Relaxed crystal structures

Pm5Ag3 (P4/mmm), relaxed in r2SCAN:
{"group": "P4/mmm", "cell": {"a": 3.711, "c": 16.303}, "sites": [["Pm", "1a", 0, 0, 0], ["Pm", "2g", 0, 0, 0.2263], ["Pm", "2h", 0.5, 0.5, 0.3868], ["Ag", "1b", 0, 0, 0.5], ["Ag", "2h", 0.5, 0.5, 0.1153]]}

Mg5Tl3 (Cmmm), relaxed in r2SCAN:
{"group": "Cmmm", "cell": {"a": 8.598, "b": 9.372, "c": 4.6}, "sites": [["Mg", "2a", 0, 0, 0], ["Mg", "4e", 0.25, 0.25, 0], ["Mg", "4h", 0.2737, 0, 0.5], ["Tl", "2b", 0.5, 0, 0], ["Tl", "4j", 0, 0.2174, 0.5]]}

ZnIn (P63/mmc), relaxed in r2SCAN:
{"group": "P6_3/mmc", "cell": {"a": 4.385, "c": 5.063}, "sites": [["Zn", "2a", 0, 0, 0], ["In", "2c", "1/3", "2/3", 0.25]]}

ZnIn (Cmcm), relaxed in r2SCAN:
{"group": "Cmcm", "cell": {"a": 4.184, "b": 9.324, "c": 4.261}, "sites": [["In", "4c", 0, 0.136, 0.25], ["Zn", "4c", 0, 0.4242, 0.25]]}

Pm5Ag3 (I4/mcm), relaxed in r2SCAN:
{"group": "I4/mcm", "cell": {"a": 8.425, "c": 12.534}, "sites": [["Pm", "4c", 0, 0, 0], ["Pm", "16l", 0.1587, 0.6587, 0.1495], ["Ag", "4a", 0, 0, 0.25], ["Ag", "8h", 0.3708, 0.8708, 0]]}
